Relaxed structures: P63/mmc Nb4AlC3(0001) on R-3m CuInO2(11-20)

8 cells of Nb4AlC3(0001) on 2 of CuInO2(11-20), with [11-20] along [1-10-1]; the film is strained by +1.4% and −4.2% in the plane and +1.3% along its normal. The learned potential PET-MAD placed the film on the substrate, for up to three pairs of terminations. DFT then relaxed up to 6 Å on each side of the interface, with the rest of the substrate held and the rest of the film rigid, and the same atoms of each slab alone.

The interface (8 Al, 24 C, 28 Cu, 28 In, 32 Nb and 56 O atoms), relaxed in r2SCAN+rVV10:
176
Lattice="1.9048 5.786 0 -9.5242 5.786 0 0 0 48" pbc="T T F"
O -6.49 3.952 7.19
O -0.775 3.952 7.19
O -6.843 7.596 7.201
O -1.129 7.596 7.201
Cu -6.668 5.774 7.319
Cu -0.953 5.774 7.319
In -8.572 8.666 7.286
In -2.858 8.666 7.286
In -1.905 2.888 8.717
In -5.714 8.674 8.717
O -0.039 1.803 8.862
O -3.771 3.97 8.857
Cu -3.812 5.779 8.933
Cu 1.902 5.779 8.933
O -3.849 7.589 8.862
O -7.581 9.756 8.857
O -2.855 1.829 10.44
O -0.954 3.953 10.438
Cu -6.662 5.783 10.429
Cu -0.948 5.783 10.429
O -6.664 7.615 10.44
O -4.763 9.739 10.438
In -8.571 8.677 10.469
In -2.857 8.677 10.469
Cu 0 0 12.085
O 0 1.831 12.085
In -1.905 2.893 12.085
O -3.81 3.955 12.085
Cu -3.81 5.786 12.085
O -3.81 7.617 12.085
In -5.715 8.679 12.085
O -7.619 9.741 12.085
O -2.857 1.831 13.734
In -4.762 2.893 13.734
In 0.952 2.893 13.734
O -0.952 3.955 13.734
Cu -6.667 5.786 13.734
Cu -0.952 5.786 13.734
O -6.667 7.617 13.734
O -4.762 9.741 13.734
Cu 0 0 15.384
O 0 1.831 15.384
In -1.905 2.893 15.384
O -3.81 3.955 15.384
Cu -3.81 5.786 15.384
O -3.81 7.617 15.384
In -5.715 8.679 15.384
O -7.619 9.741 15.384
O -2.857 1.831 17.034
In -4.762 2.893 17.034
In 0.952 2.893 17.034
O -0.952 3.955 17.034
Cu -6.667 5.786 17.034
Cu -0.952 5.786 17.034
O -6.667 7.617 17.034
O -4.762 9.741 17.034
Cu 0 0 18.683
O 0 1.831 18.683
In -1.905 2.893 18.683
O -3.81 3.955 18.683
Cu -3.81 5.786 18.683
O -3.81 7.617 18.683
In -5.715 8.679 18.683
O -7.619 9.741 18.683
O -2.857 1.831 20.333
In -4.762 2.893 20.333
In 0.952 2.893 20.333
O -0.952 3.955 20.333
Cu -6.667 5.786 20.333
Cu -0.952 5.786 20.333
O -6.667 7.617 20.333
O -4.762 9.741 20.333
Cu 0 0 21.983
O 0 1.831 21.983
In -1.905 2.893 21.983
O -3.81 3.955 21.983
Cu -3.81 5.786 21.983
O -3.81 7.617 21.983
In -5.715 8.679 21.983
O -7.619 9.741 21.983
O -2.857 1.831 23.632
In -4.762 2.893 23.632
In 0.952 2.893 23.632
O -0.952 3.955 23.632
Cu -6.667 5.786 23.632
Cu -0.952 5.786 23.632
O -6.667 7.617 23.632
O -4.762 9.741 23.632
O -0.042 1.819 25.24
In -1.939 2.91 25.248
Cu 1.901 5.775 25.198
Cu -3.871 5.73 25.341
O -3.773 7.562 25.297
In -5.671 8.68 25.25
O -7.584 9.733 25.295
O -3.899 3.901 25.377
Cu -6.509 5.564 26.501
O -6.602 7.371 26.588
O -1.063 4.097 26.764
Cu -1.032 5.879 26.89
In -8.55 8.62 26.948
O -2.787 1.901 27.009
O -4.715 9.591 27.028
In -2.864 8.485 27.083
In -1.57 2.947 28.477
O -3.851 7.243 28.57
In -6.016 7.743 28.558
Cu -3.709 5.416 28.659
Cu -6.831 4.71 28.822
O -3.934 3.621 29.056
O -9.014 6.964 29.711
O -8.086 9.945 29.689
Nb -5.136 4.349 30.844
Nb 1.134 5.83 30.843
Nb -4.143 7.282 30.839
Nb -3.03 2.257 30.887
Nb 0.194 2.923 30.877
Nb -2.008 5.116 30.92
Nb -7.317 6.505 30.901
Nb -6.385 9.454 30.914
C -1.294 1.772 32.037
C -3.368 3.94 32.042
C -5.477 6.082 32.032
C -2.449 6.811 32.036
C -0.316 4.644 32.063
C -8.659 5.358 32.1
C -7.65 8.233 32.106
C -4.557 8.955 32.057
Nb -1.654 3.445 33.377
Nb -6.883 4.897 33.357
Nb -3.785 5.612 33.367
Nb -0.7 6.342 33.356
Nb -9.049 7.077 33.37
Nb -5.914 7.78 33.359
Nb -2.824 8.511 33.366
Nb -8.111 9.961 33.379
C -3.002 2.262 34.739
C 0.09 2.984 34.731
C -5.138 4.43 34.722
C -2.047 5.154 34.741
C 1.04 5.88 34.725
C -7.282 6.598 34.728
C -4.184 7.326 34.725
C -6.333 9.491 34.724
Nb -1.259 1.799 36.061
Nb -3.402 3.969 36.061
Nb -0.306 4.692 36.061
Nb -8.64 5.415 36.061
Nb -5.545 6.138 36.061
Nb -2.449 6.862 36.061
Nb -7.687 8.308 36.061
Nb -4.592 9.031 36.061
C -1.661 3.505 37.373
C -6.899 4.951 37.373
C -3.804 5.674 37.373
C -0.709 6.398 37.373
C -9.042 7.121 37.373
C -5.947 7.844 37.373
C -2.852 8.567 37.373
C -8.09 10.014 37.373
Nb -3.015 2.319 38.572
Nb 0.081 3.042 38.572
Nb -5.158 4.489 38.572
Nb -2.062 5.212 38.572
Nb 1.033 5.935 38.572
Nb -7.301 6.658 38.572
Nb -4.205 7.382 38.572
Nb -6.348 9.551 38.572
Al -1.27 1.861 40.803
Al -3.413 4.031 40.803
Al -0.317 4.754 40.803
Al -8.651 5.477 40.803
Al -5.556 6.2 40.803
Al -2.46 6.924 40.803
Al -7.699 8.37 40.803
Al -4.603 9.093 40.803

The strained slab of P63/mmc Nb4AlC3(0001) alone (8 Al, 24 C and 32 Nb atoms), relaxed in r2SCAN+rVV10:
64
Lattice="1.9048 5.786 0 -9.5242 5.786 0 0 0 23.04" pbc="T T F"
Nb -2.935 2.204 6.582
Nb 0.16 2.927 6.582
Nb -5.078 4.373 6.582
Nb -1.983 5.097 6.582
Nb 1.113 5.82 6.582
Nb -7.221 6.543 6.582
Nb -4.126 7.267 6.582
Nb -6.269 9.436 6.582
C -1.193 1.74 7.724
C -3.336 3.91 7.724
C -0.24 4.633 7.724
C -8.574 5.356 7.724
C -5.479 6.08 7.724
C -2.383 6.803 7.724
C -7.621 8.249 7.724
C -4.526 8.973 7.723
Nb -1.593 3.446 9.053
Nb -6.831 4.893 9.053
Nb -3.736 5.616 9.053
Nb -0.641 6.339 9.053
Nb -8.975 7.063 9.053
Nb -5.879 7.786 9.053
Nb -2.784 8.509 9.053
Nb -8.022 9.956 9.053
C -2.948 2.257 10.409
C 0.148 2.98 10.409
C -5.091 4.426 10.409
C -1.995 5.15 10.409
C 1.1 5.873 10.409
C -7.234 6.596 10.409
C -4.138 7.319 10.409
C -6.281 9.489 10.409
Nb -1.207 1.794 11.744
Nb -3.35 3.964 11.744
Nb -0.255 4.687 11.744
Nb -8.589 5.41 11.744
Nb -5.493 6.133 11.744
Nb -2.398 6.857 11.744
Nb -7.636 8.303 11.744
Nb -4.541 9.026 11.744
C -1.61 3.5 13.056
C -6.848 4.946 13.056
C -3.753 5.669 13.056
C -0.657 6.393 13.056
C -8.991 7.116 13.056
C -5.896 7.839 13.056
C -2.8 8.562 13.056
C -8.039 10.009 13.056
Nb -2.963 2.314 14.254
Nb 0.132 3.037 14.254
Nb -5.106 4.483 14.254
Nb -2.011 5.207 14.254
Nb 1.084 5.93 14.254
Nb -7.249 6.653 14.254
Nb -4.154 7.376 14.254
Nb -6.297 9.546 14.254
Al -1.218 1.856 16.486
Al -3.361 4.026 16.486
Al -0.266 4.749 16.486
Al -8.6 5.472 16.486
Al -5.504 6.195 16.486
Al -2.409 6.919 16.486
Al -7.647 8.365 16.486
Al -4.552 9.088 16.486

The interface (8 Al, 24 C, 28 Cu, 28 In, 32 Nb and 56 O atoms), relaxed in r2SCAN+rVV10:
176
Lattice="1.9048 5.786 0 -9.5242 5.786 0 0 0 48" pbc="T T F"
O -6.49 3.952 7.399
O -0.775 3.952 7.399
O -6.843 7.596 7.41
O -1.129 7.596 7.41
Cu -6.668 5.774 7.529
Cu -0.953 5.774 7.529
In -8.572 8.666 7.495
In -2.858 8.666 7.495
In -1.905 2.888 8.926
In -5.714 8.674 8.926
O -0.039 1.803 9.072
O -3.771 3.97 9.066
Cu -3.812 5.779 9.142
Cu 1.902 5.779 9.142
O -3.849 7.589 9.072
O -7.581 9.756 9.066
O -2.855 1.829 10.649
O -0.954 3.953 10.646
Cu -6.662 5.783 10.638
Cu -0.948 5.783 10.638
O -6.664 7.615 10.649
O -4.763 9.739 10.646
In -8.571 8.677 10.678
In -2.857 8.677 10.678
Cu 0 0 12.294
O 0 1.831 12.294
In -1.905 2.893 12.294
O -3.81 3.955 12.294
Cu -3.81 5.786 12.294
O -3.81 7.617 12.294
In -5.715 8.679 12.294
O -7.619 9.741 12.294
O -2.857 1.831 13.943
In -4.762 2.893 13.943
In 0.952 2.893 13.943
O -0.952 3.955 13.943
Cu -6.667 5.786 13.943
Cu -0.952 5.786 13.943
O -6.667 7.617 13.943
O -4.762 9.741 13.943
Cu 0 0 15.593
O 0 1.831 15.593
In -1.905 2.893 15.593
O -3.81 3.955 15.593
Cu -3.81 5.786 15.593
O -3.81 7.617 15.593
In -5.715 8.679 15.593
O -7.619 9.741 15.593
O -2.857 1.831 17.243
In -4.762 2.893 17.243
In 0.952 2.893 17.243
O -0.952 3.955 17.243
Cu -6.667 5.786 17.243
Cu -0.952 5.786 17.243
O -6.667 7.617 17.243
O -4.762 9.741 17.243
Cu 0 0 18.892
O 0 1.831 18.892
In -1.905 2.893 18.892
O -3.81 3.955 18.892
Cu -3.81 5.786 18.892
O -3.81 7.617 18.892
In -5.715 8.679 18.892
O -7.619 9.741 18.892
O -2.857 1.831 20.542
In -4.762 2.893 20.542
In 0.952 2.893 20.542
O -0.952 3.955 20.542
Cu -6.667 5.786 20.542
Cu -0.952 5.786 20.542
O -6.667 7.617 20.542
O -4.762 9.741 20.542
Cu 0 0 22.192
O 0 1.831 22.192
In -1.905 2.893 22.192
O -3.81 3.955 22.192
Cu -3.81 5.786 22.192
O -3.81 7.617 22.192
In -5.715 8.679 22.192
O -7.619 9.741 22.192
O -2.857 1.831 23.841
In -4.762 2.893 23.841
In 0.952 2.893 23.841
O -0.952 3.955 23.841
Cu -6.667 5.786 23.841
Cu -0.952 5.786 23.841
O -6.667 7.617 23.841
O -4.762 9.741 23.841
In -5.731 8.715 25.441
In -1.903 2.874 25.458
Cu -3.918 5.693 25.544
Cu -9.459 5.878 25.467
O -3.874 7.524 25.463
O -7.618 9.841 25.465
O 0.063 1.911 25.562
O -3.854 3.868 25.552
O -6.516 4.047 26.932
O -2.871 1.749 27.032
Cu -1.043 5.72 27.021
O -1.035 3.905 27.128
Cu -6.513 5.937 27.099
O -6.662 7.816 27.136
In 0.983 3.149 27.225
In -2.926 8.404 27.165
Cu -4.234 5.508 28.477
In -5.699 9.208 28.617
In -1.905 2.712 28.708
O -3.735 7.221 28.848
O -7.823 10.368 28.779
O 0.307 2.008 28.927
O -4.248 3.715 28.887
Cu -8.207 6.047 28.958
Al 1.547 4.799 30.566
Al -3.616 6.733 30.607
Al 0.569 2.047 30.707
Al -4.48 3.69 30.67
Al -6.658 5.635 30.694
Al -1.508 4.365 30.835
Al -0.617 7.049 30.834
Al -5.951 8.406 30.938
Nb -6.316 3.953 32.944
Nb -8.475 6.108 32.937
Nb -2.274 7.595 32.941
Nb -1.091 2.519 32.99
Nb -3.218 4.704 32.959
Nb -0.115 5.409 32.979
Nb -5.365 6.834 32.975
Nb -7.542 9.019 32.962
C -0.674 0.811 34.167
C -2.837 2.996 34.17
C 0.257 3.706 34.187
C -4.973 5.139 34.174
C -1.868 5.887 34.173
C -7.126 7.311 34.164
C -4.023 8.041 34.17
C -6.163 10.205 34.158
Nb -4.574 3.449 35.472
Nb -1.483 4.178 35.489
Nb -6.722 5.615 35.475
Nb -3.618 6.345 35.477
Nb -0.529 7.069 35.477
Nb -8.86 7.785 35.477
Nb -5.771 8.51 35.472
Nb -7.907 10.683 35.476
C -1.077 2.465 36.828
C -6.316 3.912 36.828
C -3.22 4.635 36.828
C -0.125 5.358 36.828
C -8.459 6.082 36.828
C -5.363 6.805 36.828
C -2.268 7.528 36.828
C -7.506 8.975 36.828
Nb -0.674 0.757 38.14
Nb -2.817 2.927 38.14
Nb 0.278 3.65 38.14
Nb -4.96 5.097 38.14
Nb -1.865 5.82 38.14
Nb -7.103 7.267 38.14
Nb -4.008 7.99 38.14
Nb -6.151 10.16 38.14
C -4.562 3.395 39.53
C -1.467 4.118 39.53
C -6.705 5.565 39.53
C -3.61 6.288 39.53
C -0.514 7.011 39.53
C -8.848 7.734 39.53
C -5.753 8.457 39.53
C -7.896 10.627 39.53
Nb -1.066 2.411 40.656
Nb -6.304 3.858 40.656
Nb -3.209 4.581 40.656
Nb -0.114 5.304 40.656
Nb -8.447 6.028 40.656
Nb -5.352 6.751 40.656
Nb -2.257 7.474 40.656
Nb -7.495 8.921 40.656

The strained slab of P63/mmc Nb4AlC3(0001) alone (8 Al, 24 C and 32 Nb atoms), relaxed in r2SCAN+rVV10:
64
Lattice="1.9048 5.786 0 -9.5242 5.786 0 0 0 23.04" pbc="T T F"
Al 0.61 2.059 6.527
Al -4.63 3.505 6.527
Al -1.533 4.229 6.527
Al 1.562 4.952 6.527
Al -6.771 5.675 6.527
Al -3.676 6.398 6.527
Al -0.582 7.121 6.527
Al -5.819 8.568 6.527
Nb -1.129 2.522 8.79
Nb -6.367 3.968 8.79
Nb -3.272 4.692 8.79
Nb -0.177 5.415 8.79
Nb -8.51 6.138 8.79
Nb -5.415 6.861 8.79
Nb -2.319 7.585 8.79
Nb -7.558 9.031 8.79
C -0.731 0.819 10.002
C -2.874 2.988 10.002
C 0.221 3.712 10.002
C -5.017 5.158 10.002
C -1.922 5.881 10.002
C -7.16 7.328 10.002
C -4.065 8.051 10.002
C -6.208 10.221 10.002
Nb 0.618 2.009 11.311
Nb -4.62 3.456 11.311
Nb -1.525 4.179 11.311
Nb 1.571 4.902 11.311
Nb -6.763 5.626 11.311
Nb -3.668 6.349 11.311
Nb -0.572 7.072 11.311
Nb -5.811 8.518 11.311
C -1.12 2.473 12.659
C -6.359 3.919 12.659
C -3.263 4.642 12.659
C -0.168 5.366 12.659
C -8.502 6.089 12.659
C -5.406 6.812 12.659
C -2.311 7.535 12.659
C -7.549 8.982 12.659
Nb -0.717 0.764 13.971
Nb -2.86 2.934 13.971
Nb 0.235 3.658 13.971
Nb -5.003 5.104 13.971
Nb -1.908 5.827 13.971
Nb -7.146 7.274 13.971
Nb -4.051 7.997 13.971
Nb -6.194 10.167 13.971
C 0.633 1.956 15.361
C -4.605 3.402 15.361
C -1.509 4.125 15.361
C 1.586 4.848 15.361
C -6.748 5.572 15.361
C -3.652 6.295 15.361
C -0.557 7.018 15.361
C -5.795 8.465 15.361
Nb -1.109 2.419 16.487
Nb -6.347 3.865 16.487
Nb -3.252 4.588 16.487
Nb -0.156 5.312 16.487
Nb -8.49 6.035 16.487
Nb -5.395 6.758 16.487
Nb -2.3 7.481 16.487
Nb -7.538 8.928 16.487
